Relaxed point defects in Li2TlGaZn4S8 (P-42m)

Each is one defect in a periodic cell, named by the atoms that it adds and removes. Nearby atoms may have rearranged, and its site needn't be the most stable one. Unless it was free, the lattice is the bulk crystal's, which may come from another functional.

One interstitial Zn atom (Ga4Li8S32Tl4Zn17, charge +2), loosely relaxed in r2SCAN+rVV10:
65
Lattice="-10.9112 0 0 0 -10.9112 0 -5.4556 -5.4556 10.8995" pbc="T T T"
Li -5.453 -10.915 0.039
Li -10.909 -5.459 0.04
Li -5.454 -5.457 0.064
S -4.167 -9.583 1.518
S -9.521 -9.524 1.529
S -6.779 -6.782 1.541
S -1.326 -6.748 1.519
S -9.581 -4.169 1.521
S -4.127 -4.133 1.539
S -1.387 -1.39 1.525
S -6.743 -1.332 1.52
Zn -10.908 -10.916 2.656
Zn -2.918 -10.977 2.817
Zn -7.992 -10.854 2.823
Zn -5.445 -8.175 2.848
Zn -10.853 -8 2.827
Zn -2.73 -5.462 2.844
Zn -8.17 -5.449 2.848
Zn -10.975 -2.921 2.819
Zn -5.458 -2.739 2.845
S -9.631 -12.197 4.125
S -12.191 -9.638 4.124
S -4.137 -6.768 4.142
S -6.765 -4.142 4.144
S -4.157 -12.276 4.209
S -6.751 -9.548 4.207
S -9.546 -6.755 4.206
S -12.272 -4.161 4.209
Li -2.75 -8.162 5.413
Li -8.151 -2.761 5.42
Li -13.638 -13.645 5.486
Ga -5.455 -10.911 5.495
Li -8.177 -8.184 5.486
Ga -10.91 -5.459 5.496
Ga -5.456 -5.459 5.465
Ga -10.909 -10.914 5.644
S -6.81 -12.252 6.738
S -4.101 -9.566 6.737
S -12.257 -6.811 6.738
S -9.572 -4.1 6.739
S -12.263 -12.259 6.815
S -9.562 -9.561 6.815
S -6.785 -6.784 6.759
S -4.128 -4.128 6.755
Zn -5.473 -13.654 8.038
Zn -5.439 -8.17 8.043
Zn -13.653 -5.472 8.04
Zn -8.168 -5.435 8.041
Zn -10.877 -13.656 8.09
Zn -13.655 -10.87 8.09
Zn -8.165 -10.95 8.089
Zn -10.951 -8.165 8.089
S -12.189 -15.116 9.363
S -6.767 -15.053 9.373
S -15.117 -12.187 9.357
S -9.625 -12.198 9.407
S -12.2 -9.621 9.412
S -6.708 -9.636 9.363
S -15.057 -6.765 9.37
S -9.634 -6.706 9.358
Tl -13.491 -13.488 10.693
Tl -8.333 -8.331 10.694
Li -5.45 -5.449 10.8
Tl -8.185 -13.638 10.875
Tl -13.645 -8.179 10.877

One interstitial Ga atom (Ga5Li8S32Tl4Zn16, charge +3), relaxed in r2SCAN+rVV10:
65
Lattice="-10.9112 0 0 0 -10.9112 0 -5.4556 -5.4556 10.8995" pbc="T T T"
Li -5.451 -10.917 0.046
Li -10.911 -5.459 0.047
Li -5.453 -5.459 0.106
S -4.17 -9.573 1.51
S -1.338 -6.745 1.51
S -9.571 -4.175 1.512
S -6.737 -1.345 1.51
S -9.536 -9.539 1.559
S -6.802 -6.806 1.556
S -4.103 -4.11 1.551
S -1.37 -1.374 1.559
Ga -10.909 -10.913 2.674
Zn -2.992 -10.984 2.818
Zn -7.912 -10.843 2.813
Zn -10.842 -7.919 2.824
Zn -2.729 -5.468 2.848
Zn -10.979 -2.996 2.821
Zn -5.44 -8.178 2.853
Zn -8.173 -5.443 2.854
Zn -5.463 -2.739 2.85
S -9.656 -12.169 4.117
S -12.164 -9.661 4.118
S -4.141 -6.766 4.132
S -6.764 -4.144 4.135
S -4.162 -12.29 4.224
S -6.745 -9.537 4.222
S -9.533 -6.748 4.226
S -12.287 -4.168 4.223
Li -2.772 -8.138 5.421
Li -8.126 -2.784 5.431
Li -13.639 -13.648 5.498
Ga -5.453 -10.911 5.503
Li -8.178 -8.187 5.497
Ga -10.911 -5.458 5.506
Ga -5.454 -5.457 5.459
Ga -10.913 -10.917 5.718
S -6.815 -12.247 6.737
S -4.094 -9.568 6.734
S -12.254 -6.817 6.737
S -6.782 -6.782 6.748
S -9.575 -4.095 6.737
S -12.273 -12.27 6.84
S -9.557 -9.554 6.835
S -4.131 -4.13 6.753
Zn -5.479 -13.66 8.025
Zn -5.434 -8.161 8.022
Zn -13.659 -5.477 8.026
Zn -8.159 -5.431 8.02
Zn -10.859 -13.661 8.104
Zn -8.164 -10.961 8.098
Zn -13.662 -10.853 8.101
Zn -10.967 -8.165 8.1
S -15.144 -12.176 9.344
S -6.682 -9.644 9.348
S -9.645 -6.68 9.341
S -12.179 -15.141 9.353
S -6.768 -15.055 9.363
S -9.636 -12.186 9.423
S -12.19 -9.634 9.429
S -15.059 -6.765 9.36
Tl -13.432 -13.425 10.608
Tl -8.394 -8.39 10.607
Li -5.448 -5.447 10.747
Tl -8.183 -13.642 10.86
Tl -13.649 -8.178 10.862

One interstitial Ga atom (Ga5Li8S32Tl4Zn16, charge +1), loosely relaxed in r2SCAN+rVV10:
65
Lattice="-10.9112 0 0 0 -10.9112 0 -5.4556 -5.4556 10.8995" pbc="T T T"
Tl -8.156 -8.215 0.021
Li -10.889 -5.483 0.05
Tl -2.661 -2.797 0.006
S -9.77 -9.618 1.547
S -1.332 -6.746 1.541
S -6.755 -6.601 1.547
S -9.626 -4.127 1.539
S -4.145 -4.148 1.523
S -1.314 -1.314 1.525
Ga -6.54 -9.823 1.559
S -4.07 -9.536 1.574
S -6.834 -1.389 1.572
Zn -2.714 -5.409 2.841
Zn -10.958 -2.741 2.841
Zn -8.476 -10.996 2.897
Zn -2.693 -10.942 2.875
Zn -10.977 -8.169 2.878
Zn -5.366 -7.888 2.893
Zn -8.202 -5.389 2.876
Zn -5.434 -2.773 2.87
S -4.135 -12.243 4.143
S -6.761 -9.606 4.116
S -9.592 -6.776 4.131
S -12.258 -9.597 4.201
S -12.242 -4.125 4.179
S -6.776 -4.114 4.205
S -9.654 -12.326 4.253
S -4.041 -6.712 4.254
Li -8.194 -8.178 5.407
Li -8.154 -13.651 5.503
Li -2.735 -13.637 5.452
Ga -10.954 -10.925 5.505
Ga -5.437 -10.935 5.478
Li -13.631 -8.219 5.503
Ga -10.905 -5.468 5.451
Ga -5.446 -5.416 5.508
S -9.556 -9.604 6.715
S -12.22 -6.814 6.736
S -6.773 -6.81 6.715
S -9.555 -4.155 6.735
S -12.27 -12.262 6.777
S -6.773 -12.246 6.77
S -4.121 -9.603 6.771
S -4.11 -4.098 6.781
Zn -10.885 -13.664 8.017
Zn -10.897 -8.224 8.015
Zn -13.617 -5.48 8.024
Zn -8.149 -5.474 8.026
Zn -5.434 -13.629 8.095
Zn -13.647 -10.944 8.096
Zn -8.173 -10.906 8.065
Zn -5.466 -8.197 8.054
S -12.168 -15.107 9.283
S -9.492 -6.884 9.289
S -6.756 -15.08 9.364
S -15.04 -12.242 9.445
S -9.627 -12.203 9.353
S -6.708 -9.659 9.386
S -12.2 -9.615 9.359
S -15.08 -6.748 9.351
Li -10.756 -5.63 10.668
Tl -8.119 -13.562 10.809
Tl -13.718 -8.253 10.808
Li -10.885 -10.875 10.887
Li -5.495 -5.489 10.888

One interstitial Ga atom (Ga5Li8S32Tl4Zn16, charge +2, atomic moments summing to 0.7 μB), loosely relaxed in r2SCAN+rVV10:
65
Lattice="-10.9112 0 0 0 -10.9112 0 -5.4556 -5.4556 10.8995" pbc="T T T"
Li -5.451 -10.917 0.031
Li -10.906 -5.462 0.031
Li -5.452 -5.459 0.002
S -4.181 -9.56 1.518
S -6.715 -6.709 1.539
S -1.35 -6.732 1.518
S -9.565 -4.177 1.518
S -4.203 -4.195 1.539
S -6.738 -1.344 1.52
S -9.571 -9.564 1.558
S -1.344 -1.341 1.552
Ga -10.92 -10.905 2.717
Zn -2.98 -10.973 2.807
Zn -7.94 -10.849 2.814
Zn -5.446 -8.126 2.845
Zn -10.857 -7.933 2.817
Zn -2.779 -5.459 2.843
Zn -8.132 -5.442 2.845
Zn -10.978 -2.978 2.807
Zn -5.47 -2.776 2.844
S -9.65 -12.18 4.148
S -4.164 -12.293 4.196
S -12.187 -9.64 4.16
S -6.74 -9.534 4.197
S -4.133 -6.772 4.179
S -9.529 -6.746 4.197
S -12.287 -4.171 4.201
S -6.781 -4.129 4.181
Li -2.769 -8.141 5.437
Li -8.151 -2.76 5.434
Li -13.643 -13.652 5.484
Ga -5.453 -10.916 5.484
Li -8.171 -8.182 5.484
Ga -10.907 -5.459 5.486
Ga -5.459 -5.454 5.483
Ga -10.915 -10.91 5.734
S -6.81 -12.258 6.713
S -4.09 -9.575 6.71
S -12.249 -6.82 6.712
S -9.565 -4.099 6.713
S -12.275 -12.278 6.832
S -9.545 -9.548 6.832
S -6.787 -6.789 6.763
S -4.125 -4.124 6.763
Zn -5.46 -13.632 8.041
Zn -5.443 -8.196 8.028
Zn -13.627 -5.466 8.028
Zn -8.193 -5.456 8.04
Zn -10.866 -13.683 8.092
Zn -8.133 -10.952 8.09
Zn -13.68 -10.876 8.098
Zn -10.949 -8.142 8.098
S -12.163 -15.137 9.342
S -6.775 -15.051 9.348
S -6.683 -9.658 9.343
S -15.048 -6.773 9.339
S -15.124 -12.174 9.356
S -9.609 -12.208 9.383
S -12.21 -9.612 9.39
S -9.65 -6.701 9.358
Tl -13.49 -13.512 10.745
Tl -8.31 -8.333 10.745
Li -5.45 -5.454 10.741
Tl -8.181 -13.642 10.859
Tl -13.646 -8.177 10.859

One interstitial Tl atom (Ga4Li8S32Tl5Zn16, charge +3), relaxed in r2SCAN+rVV10:
65
Lattice="-10.9112 0 0 0 -10.9112 0 -5.4556 -5.4556 10.8995" pbc="T T T"
Tl -2.744 -2.733 0.153
S -9.597 -9.607 1.431
S -4.133 -9.639 1.423
S -6.783 -6.786 1.428
S -1.343 -6.756 1.422
S -9.635 -4.132 1.423
S -6.749 -1.347 1.421
S -4.199 -4.203 1.505
S -1.273 -1.275 1.499
Zn -8.248 -11.021 2.638
Zn -11.017 -8.263 2.632
Zn -5.371 -8.135 2.636
Zn -8.126 -5.37 2.633
Zn -2.737 -10.903 2.778
Zn -2.731 -5.491 2.78
Zn -10.903 -2.74 2.778
Zn -5.485 -2.737 2.781
S -6.661 -9.726 3.921
S -9.726 -6.663 3.909
S -9.565 -12.253 4.085
S -4.123 -12.264 4.07
S -12.248 -9.569 4.087
S -4.137 -6.823 4.086
S -12.263 -4.125 4.07
S -6.82 -4.141 4.089
Tl -8.195 -8.191 5.13
Ga -10.98 -10.986 5.301
Ga -5.404 -5.408 5.304
Ga -5.39 -10.998 5.441
Li -2.735 -8.199 5.383
Ga -10.995 -5.393 5.439
Li -8.193 -2.745 5.384
Li -2.736 -2.745 5.395
S -6.787 -12.279 6.669
S -12.245 -12.246 6.672
S -4.109 -9.604 6.672
S -12.277 -6.788 6.669
S -9.603 -4.111 6.672
S -4.144 -4.144 6.677
S -9.626 -9.634 6.75
S -6.756 -6.761 6.753
Zn -5.449 -13.657 8.002
Zn -10.943 -13.642 8.003
Zn -13.64 -10.945 8.001
Zn -13.653 -5.448 8.002
Zn -8.122 -11.063 8.068
Zn -5.326 -8.266 8.067
Li -8.197 -8.196 8.111
Zn -11.063 -8.135 8.063
Zn -8.256 -5.325 8.066
S -12.214 -15.085 9.296
S -6.744 -15.072 9.316
S -15.088 -12.213 9.291
S -9.644 -12.223 9.308
S -12.227 -9.646 9.315
S -6.803 -9.586 9.339
S -9.587 -6.804 9.329
S -15.075 -6.745 9.307
Tl -13.653 -13.647 10.769
Tl -8.198 -13.648 10.804
Li -10.919 -10.926 10.838
Li -5.453 -10.935 10.832
Tl -13.652 -8.192 10.802
Li -10.93 -5.457 10.829
Li -5.457 -5.464 10.837

One interstitial Tl atom (Ga4Li8S32Tl5Zn16, charge +1), loosely relaxed in r2SCAN+rVV10:
65
Lattice="-10.9112 0 0 0 -10.9112 0 -5.4556 -5.4556 10.8995" pbc="T T T"
Li -0.021 -10.904 0.035
Li -5.469 -5.44 0.035
Li -0.078 -5.371 0.062
S -9.607 -9.562 1.494
S -6.805 -6.78 1.49
S -9.668 -4.126 1.548
Li -4.467 -0.98 1.529
S -1.332 -6.678 1.557
S -4.173 -4.109 1.564
S -1.335 -1.298 1.569
S -3.925 -9.516 1.745
S -6.847 -1.483 1.691
Zn -8.218 -10.885 2.837
Zn -5.478 -8.152 2.846
Zn -10.9 -8.111 2.796
Zn -8.254 -5.487 2.79
Zn -2.765 -5.412 2.9
Zn -10.933 -2.703 2.899
Zn -5.543 -2.909 3.021
Zn -2.521 -10.863 3.053
S -4.153 -12.228 4.125
S -6.809 -9.561 4.116
S -9.61 -12.169 4.167
S -12.158 -9.421 4.226
S -9.615 -6.758 4.173
S -4.205 -6.743 4.169
S -6.959 -4.198 4.206
S -12.267 -4.095 4.216
Ga -5.496 -10.881 5.43
Li -8.203 -8.172 5.422
Li -8.277 -13.621 5.474
Ga -10.839 -10.762 5.471
Li -2.757 -8.095 5.465
Ga -5.618 -5.512 5.459
Ga -10.934 -5.433 5.492
Li -13.662 -13.623 5.563
S -12.222 -12.067 6.649
S -4.31 -4.144 6.647
S -6.84 -12.216 6.701
S -4.159 -9.535 6.697
S -9.535 -9.492 6.821
S -12.251 -6.757 6.815
S -6.881 -6.829 6.806
S -9.613 -4.122 6.823
Zn -13.803 -5.475 7.949
Zn -5.503 -13.603 8.02
Zn -10.903 -13.485 7.953
Zn -13.679 -10.87 8.019
Zn -8.202 -10.918 8.067
Zn -10.921 -8.153 8.13
Zn -5.465 -8.172 8.055
Zn -8.208 -5.452 8.134
S -12.885 -14.409 8.699
S -15.281 -12 9.312
S -6.747 -15.048 9.39
S -9.624 -12.209 9.408
S -12.229 -9.625 9.382
S -6.749 -9.623 9.365
S -15.087 -6.749 9.396
S -9.611 -6.757 9.496
Tl -11.444 -15.758 10.668
Tl -13.883 -13.415 10.832
Tl -8.11 -13.591 10.896
Tl -8.101 -8.267 10.888
Tl -13.69 -8.248 10.874

One interstitial Tl atom (Ga4Li8S32Tl5Zn16, charge +2, atomic moments summing to 0.7 μB), loosely relaxed in r2SCAN+rVV10:
65
Lattice="-10.9112 0 0 0 -10.9112 0 -5.4556 -5.4556 10.8995" pbc="T T T"
Tl -2.744 -2.735 0.112
S -4.115 -9.641 1.414
S -1.354 -6.744 1.42
S -9.645 -4.124 1.419
S -6.747 -1.363 1.415
S -9.61 -9.607 1.456
S -6.782 -6.778 1.457
S -4.198 -4.199 1.481
S -1.279 -1.279 1.48
Zn -8.235 -11.02 2.657
Zn -11.013 -8.228 2.666
Zn -5.367 -8.152 2.656
Zn -8.162 -5.375 2.667
Zn -2.735 -10.913 2.782
Zn -2.736 -5.471 2.782
Zn -10.911 -2.735 2.78
Zn -5.469 -2.737 2.783
S -6.558 -9.829 3.832
S -9.799 -6.591 3.871
S -4.071 -12.312 4.082
S -9.579 -12.243 4.093
S -12.246 -9.578 4.093
S -4.143 -6.807 4.091
S -12.296 -4.087 4.077
S -6.808 -4.141 4.09
Tl -8.169 -8.22 5.063
Ga -10.984 -10.98 5.346
Ga -5.409 -5.405 5.346
Ga -5.377 -11.012 5.4
Li -2.738 -8.197 5.381
Ga -11.002 -5.387 5.406
Li -2.73 -2.751 5.415
Li -8.193 -2.743 5.38
S -12.27 -12.272 6.684
S -6.786 -12.268 6.665
S -4.119 -9.607 6.668
S -12.277 -6.78 6.67
S -9.612 -4.11 6.671
S -4.12 -4.119 6.687
S -9.697 -9.692 6.812
S -6.697 -6.692 6.813
Zn -10.944 -13.647 8.012
Zn -5.451 -13.646 8
Zn -13.65 -10.945 8.001
Zn -11.07 -8.162 8.047
Li -8.202 -8.189 8.01
Zn -13.651 -5.448 8.01
Zn -8.229 -5.317 8.048
Zn -8.165 -11.064 8.052
Zn -5.323 -8.224 8.052
S -12.22 -15.08 9.319
S -6.735 -15.058 9.325
S -9.639 -12.252 9.332
S -15.088 -12.214 9.309
S -12.243 -9.654 9.325
S -6.809 -9.578 9.3
S -9.588 -6.801 9.296
S -15.047 -6.749 9.332
Tl -8.181 -13.658 10.814
Tl -13.655 -13.645 10.803
Li -10.927 -10.939 10.835
Li -5.471 -10.919 10.825
Tl -13.643 -8.209 10.814
Li -10.921 -5.469 10.829
Li -5.449 -5.462 10.835

S in place of one Li atom (Ga4Li7S33Tl4Zn16, charge +1), loosely relaxed in r2SCAN+rVV10:
64
Lattice="-10.9112 0 0 0 -10.9112 0 -5.4556 -5.4556 10.8995" pbc="T T T"
Li -5.471 -10.903 0.009
Li -0.006 -5.441 0.008
Li -5.442 -5.464 0.056
S -10.584 -11.231 0.751
S -4.139 -9.582 1.464
S -6.842 -6.841 1.499
S -1.33 -6.77 1.464
S -9.609 -4.127 1.493
S -4.067 -4.066 1.497
S -6.784 -1.302 1.493
S -9.623 -9.633 1.776
S -1.271 -1.284 1.772
Zn -5.447 -8.193 2.787
Zn -2.718 -5.462 2.786
Zn -8.199 -5.45 2.785
Zn -5.459 -2.712 2.782
Zn -2.836 -10.748 2.927
Zn -11.077 -8.073 2.928
Zn -8.066 -11.016 2.977
Zn -10.802 -2.842 2.977
S -4.13 -12.239 4.122
S -9.585 -6.78 4.124
S -4.134 -6.776 4.087
S -6.783 -4.126 4.076
S -9.569 -12.251 4.227
S -12.263 -9.56 4.226
S -6.73 -9.573 4.165
S -12.247 -4.177 4.163
Li -8.197 -8.202 5.411
Ga -5.462 -5.449 5.385
Li -2.708 -2.714 5.411
Ga -10.915 -10.909 5.507
Ga -5.435 -10.925 5.461
Li -2.77 -8.139 5.472
Ga -10.9 -5.474 5.462
Li -8.142 -2.768 5.459
S -6.804 -12.221 6.729
S -4.108 -9.605 6.736
S -12.218 -6.801 6.74
S -6.811 -6.776 6.661
S -9.602 -4.105 6.728
S -4.133 -4.101 6.66
S -12.262 -12.244 6.76
S -9.581 -9.557 6.758
Zn -5.485 -8.19 7.943
Zn -13.639 -5.426 7.948
Zn -5.492 -13.66 7.988
Zn -8.162 -5.414 7.989
Zn -10.912 -13.625 8.066
Zn -13.625 -10.897 8.087
Zn -8.199 -10.907 8.063
Zn -10.925 -8.194 8.091
S -15.037 -6.791 9.171
S -6.723 -15.097 9.286
S -15.132 -12.207 9.339
S -9.615 -6.686 9.339
S -12.237 -15.093 9.352
S -9.619 -12.202 9.382
S -12.201 -9.621 9.413
S -6.727 -9.588 9.351
Tl -8.126 -13.694 10.766
Tl -13.67 -13.618 10.755
Tl -13.693 -8.128 10.814
Tl -8.2 -8.149 10.756

S in place of one Li atom (Ga4Li7S33Tl4Zn16, charge +3), loosely relaxed in r2SCAN+rVV10:
64
Lattice="-10.9112 0 0 0 -10.9112 0 -5.4556 -5.4556 10.8995" pbc="T T T"
Li -10.904 -5.458 0.011
Li -5.456 -0.005 0.012
Tl -2.842 -8.079 0.19
Tl -8.085 -2.83 0.194
S -4.168 -9.643 1.545
S -6.729 -6.733 1.532
S -1.268 -6.742 1.546
S -4.181 -4.177 1.534
S -9.523 -9.514 1.591
S -9.646 -4.171 1.56
S -1.398 -1.384 1.604
S -6.748 -1.264 1.555
Zn -5.464 -8.18 2.842
Zn -2.735 -5.446 2.842
Zn -5.444 -2.728 2.85
Zn -8.18 -10.935 2.895
Zn -2.739 -10.87 2.897
Zn -10.95 -8.176 2.891
Zn -8.177 -5.474 2.85
Zn -10.889 -2.735 2.895
S -4.114 -6.798 4.141
S -6.791 -4.12 4.141
S -9.586 -12.238 4.185
S -4.118 -12.243 4.156
S -12.236 -9.585 4.188
S -6.782 -9.571 4.161
S -9.58 -6.795 4.155
S -12.25 -4.133 4.16
Li -13.593 -13.599 5.437
Ga -5.456 -10.91 5.431
Li -8.22 -8.225 5.441
Ga -10.914 -5.458 5.432
Ga -5.452 -5.457 5.377
Li -8.171 -2.734 5.45
Ga -10.911 -10.912 5.487
Li -2.728 -8.18 5.452
S -6.783 -12.244 6.749
S -4.124 -9.578 6.743
S -12.241 -6.79 6.748
S -6.786 -6.79 6.697
S -9.573 -4.129 6.744
S -4.116 -4.123 6.691
S -12.238 -12.234 6.795
S -9.586 -9.586 6.795
Zn -5.269 -13.505 7.916
Zn -5.623 -8.317 7.924
Zn -8.325 -5.646 7.913
Zn -13.504 -5.288 7.924
Zn -10.909 -13.657 8.058
Zn -13.653 -10.903 8.064
Zn -8.165 -10.91 8.066
Zn -10.911 -8.17 8.07
S -6.615 -15.188 9.34
S -15.15 -6.661 9.293
S -12.194 -15.069 9.404
S -9.547 -12.278 9.359
S -15.063 -12.196 9.402
S -6.75 -9.623 9.408
S -12.278 -9.545 9.373
S -9.622 -6.757 9.408
S -5.432 -5.473 10.522
Tl -13.562 -13.566 10.883
Li -10.905 -10.914 10.852
Tl -8.244 -8.248 10.893

S in place of one Li atom (Ga4Li7S33Tl4Zn16, charge -1), loosely relaxed in r2SCAN+rVV10:
64
Lattice="-10.9112 0 0 0 -10.9112 0 -5.4556 -5.4556 10.8995" pbc="T T T"
Li -10.906 -5.502 0.01
Li -5.427 -5.482 0.004
Tl -2.611 -2.591 0.017
Li -5.424 -0.046 0.019
Tl -8.245 -8.31 0.055
Tl -2.734 -8.323 0.283
S -6.793 -6.77 1.501
S -9.602 -4.168 1.536
S -4.133 -4.097 1.468
S -6.765 -1.332 1.545
S -9.604 -9.698 1.581
S -1.273 -6.754 1.59
S -4.282 -9.698 1.695
S -1.248 -1.312 1.654
Zn -10.866 -8.241 2.839
Zn -8.183 -5.474 2.84
Zn -2.763 -5.427 2.775
Zn -5.446 -2.75 2.833
Zn -2.728 -10.969 2.901
Zn -8.164 -10.922 2.871
Zn -5.544 -8.161 2.865
Zn -10.883 -2.765 2.888
S -4.117 -6.798 4.1
S -12.288 -4.147 4.123
S -9.549 -12.271 4.205
S -4.144 -12.271 4.205
S -12.208 -9.622 4.196
S -6.827 -9.558 4.191
S -9.586 -6.805 4.169
S -6.766 -4.155 4.169
Li -13.562 -13.612 5.447
Ga -5.435 -10.84 5.428
Li -2.728 -8.205 5.418
Ga -11.013 -5.51 5.395
Ga -5.412 -5.483 5.435
Ga -10.881 -10.949 5.5
Li -8.241 -8.232 5.494
Li -8.15 -2.758 5.504
S -9.709 -4.165 6.635
S -6.741 -12.154 6.692
S -6.72 -6.885 6.677
S -3.983 -4.19 6.665
S -12.198 -12.27 6.822
S -9.559 -9.65 6.835
S -4.074 -9.584 6.766
S -12.253 -6.86 6.754
Zn -5.216 -13.543 7.822
Zn -8.267 -5.589 7.78
Zn -10.862 -13.697 8.137
Zn -13.597 -10.915 8.11
Zn -10.903 -8.222 8.1
Zn -5.394 -8.194 8.106
Zn -13.626 -5.536 8.103
Zn -8.142 -10.989 8.163
S -7.037 -14.702 8.523
S -9.57 -6.754 9.325
S -12.207 -15.114 9.41
S -15.029 -12.255 9.38
S -12.222 -9.595 9.436
S -6.731 -9.604 9.413
S -15.129 -6.699 9.418
S -9.524 -12.339 9.497
S -6.677 -15.573 10.382
Tl -13.716 -8.119 10.896

S in place of one Li atom (Ga4Li7S33Tl4Zn16, charge +2, atomic moments summing to 0.7 μB), loosely relaxed in r2SCAN+rVV10:
64
Lattice="-10.9112 0 0 0 -10.9112 0 -5.4556 -5.4556 10.8995" pbc="T T T"
Li -10.907 -5.459 0.007
Li -5.454 -0.004 0.008
Tl -8.187 -8.183 0.052
Tl -2.724 -2.721 0.055
Tl -2.795 -8.116 0.166
Tl -8.127 -2.785 0.161
S -6.74 -6.745 1.52
S -4.164 -4.168 1.519
S -4.152 -9.649 1.553
S -1.26 -6.76 1.554
S -9.648 -4.154 1.554
S -6.759 -1.263 1.555
S -9.559 -9.556 1.653
S -1.355 -1.349 1.657
Zn -5.464 -8.174 2.835
Zn -8.17 -5.465 2.834
Zn -2.737 -5.448 2.833
Zn -5.445 -2.74 2.834
Zn -8.182 -10.927 2.916
Zn -2.73 -10.889 2.92
Zn -10.929 -8.184 2.918
Zn -10.898 -2.733 2.916
S -4.118 -6.792 4.14
S -6.787 -4.123 4.14
S -4.134 -12.253 4.157
S -9.578 -12.247 4.215
S -12.244 -9.577 4.221
S -6.769 -9.573 4.16
S -9.569 -6.777 4.156
S -12.252 -4.144 4.162
Li -13.592 -13.6 5.431
Ga -5.453 -10.913 5.431
Li -8.22 -8.229 5.43
Ga -10.907 -5.456 5.431
Ga -5.453 -5.457 5.394
Ga -10.91 -10.914 5.499
Li -2.739 -8.17 5.471
Li -8.164 -2.744 5.467
S -6.792 -12.222 6.749
S -4.119 -9.6 6.746
S -12.217 -6.792 6.747
S -6.801 -6.802 6.68
S -9.594 -4.121 6.747
S -4.107 -4.109 6.68
S -12.237 -12.238 6.804
S -9.585 -9.583 6.799
Zn -5.305 -13.517 7.926
Zn -5.606 -8.311 7.924
Zn -8.302 -5.607 7.927
Zn -13.507 -5.305 7.923
Zn -10.92 -13.661 8.083
Zn -13.655 -10.92 8.087
Zn -8.166 -10.895 8.086
Zn -10.895 -8.166 8.089
S -6.683 -15.137 9.19
S -15.115 -6.705 9.159
S -12.22 -15.062 9.417
S -9.539 -12.283 9.372
S -15.062 -12.221 9.411
S -6.758 -9.6 9.418
S -12.28 -9.539 9.378
S -9.598 -6.758 9.414
S -5.441 -5.469 10.323
Li -10.906 -10.913 10.86

S in place of one Zn atom (Ga4Li8S33Tl4Zn15, charge +2), loosely relaxed in r2SCAN+rVV10:
64
Lattice="-10.9112 0 0 0 -10.9112 0 -5.4556 -5.4556 10.8995" pbc="T T T"
Li -10.892 -5.464 0.009
Li -5.422 -5.419 0.017
Li -5.488 -0.041 0.021
S -4.186 -9.631 1.532
S -6.731 -6.729 1.527
S -4.087 -4.17 1.523
S -9.612 -4.144 1.486
S -6.82 -1.292 1.527
S -1.306 -1.304 1.49
S -9.654 -9.417 1.574
S -1.198 -7.023 1.66
Zn -2.797 -11.028 2.783
S -10.882 -8.224 2.821
Zn -5.465 -8.18 2.829
Zn -8.117 -5.33 2.774
Zn -10.909 -2.723 2.778
Zn -5.457 -2.735 2.801
Zn -8.149 -10.959 2.951
Zn -2.782 -5.377 2.993
S -4.162 -12.276 4.148
S -9.628 -12.24 4.14
S -12.198 -4.108 4.149
S -12.428 -9.734 4.209
S -6.775 -9.57 4.155
S -4.148 -6.793 4.158
S -9.415 -6.611 4.199
S -6.753 -4.093 4.154
Li -8.192 -2.719 5.431
Li -2.724 -2.728 5.438
Ga -10.947 -10.96 5.488
Ga -5.449 -10.912 5.45
Li -8.173 -8.208 5.472
Li -2.742 -8.14 5.478
Ga -5.471 -5.452 5.463
Ga -10.889 -5.399 5.49
S -6.8 -12.233 6.725
S -9.619 -9.586 6.727
S -4.128 -9.562 6.732
S -12.216 -6.766 6.733
S -6.787 -6.797 6.749
S -4.112 -4.126 6.727
S -12.271 -12.271 6.792
S -9.561 -4.092 6.786
Zn -5.453 -13.633 7.994
Zn -13.653 -10.872 8.045
Zn -8.176 -10.892 8.028
Zn -13.646 -5.457 8.042
Zn -8.177 -5.482 8.049
Zn -10.904 -13.625 8.091
Zn -10.913 -8.177 8.065
Zn -5.452 -8.181 8.071
S -6.703 -15.089 9.338
S -15.12 -12.177 9.338
S -12.215 -15.079 9.396
S -9.584 -12.184 9.401
S -12.207 -9.616 9.375
S -6.747 -9.635 9.375
S -15.072 -6.73 9.374
S -9.616 -6.746 9.377
Tl -8.322 -13.87 10.739
Tl -13.508 -13.418 10.733
Tl -13.655 -8.181 10.846
Tl -8.166 -8.181 10.843
Li -5.481 -5.463 10.896

S in place of one Zn atom (Ga4Li8S33Tl4Zn15, charge +1, atomic moments summing to 0.7 μB), loosely relaxed in r2SCAN+rVV10:
64
Lattice="-10.9112 0 0 0 -10.9112 0 -5.4556 -5.4556 10.8995" pbc="T T T"
Li -5.457 -5.423 0.042
Li -5.453 -0.034 0.042
S -9.63 -9.555 1.295
S -1.196 -6.909 1.401
S -9.603 -4.154 1.539
S -4.095 -4.167 1.525
S -6.803 -1.305 1.524
S -1.32 -1.29 1.536
S -4.154 -9.638 1.567
S -6.77 -6.722 1.566
S -10.853 -8.245 2.417
Zn -5.467 -8.185 2.825
Zn -10.918 -2.721 2.805
Zn -5.456 -2.739 2.822
Zn -2.732 -10.956 2.899
Zn -8.177 -10.945 2.894
Zn -8.194 -5.405 2.901
Zn -2.749 -5.405 2.944
S -9.629 -12.214 4.139
S -6.807 -9.568 4.141
S -4.126 -6.797 4.146
S -4.17 -12.266 4.16
S -12.203 -4.131 4.154
S -6.751 -4.103 4.165
S -12.389 -9.68 4.322
S -9.463 -6.663 4.322
Li -8.189 -13.615 5.423
Ga -5.478 -10.912 5.446
Li -2.727 -2.736 5.437
Ga -10.956 -10.938 5.506
Li -8.182 -8.214 5.506
Li -13.65 -8.131 5.514
Ga -5.449 -5.451 5.459
Ga -10.877 -5.411 5.516
S -6.811 -12.228 6.748
S -4.158 -9.565 6.732
S -6.763 -6.793 6.749
S -12.263 -12.294 6.794
S -9.604 -9.601 6.772
S -12.227 -6.751 6.776
S -9.563 -4.055 6.79
S -4.108 -4.129 6.751
Zn -5.459 -13.635 8.012
Zn -13.643 -10.876 8.013
Zn -8.189 -5.471 8.017
Zn -10.902 -13.623 8.103
Zn -8.183 -10.899 8.075
Zn -10.913 -8.177 8.068
Zn -5.455 -8.183 8.075
Zn -13.633 -5.443 8.079
S -6.749 -15.082 9.322
S -15.081 -12.182 9.317
S -12.181 -15.08 9.413
S -9.615 -12.179 9.424
S -12.215 -9.618 9.375
S -6.753 -9.612 9.395
S -15.06 -6.755 9.378
S -9.609 -6.742 9.374
Tl -13.495 -13.446 10.748
Tl -8.308 -13.811 10.782
Li -5.557 -5.536 10.822
Li -16.281 -10.865 10.858
Tl -13.657 -8.208 10.877
Tl -8.174 -8.155 10.875
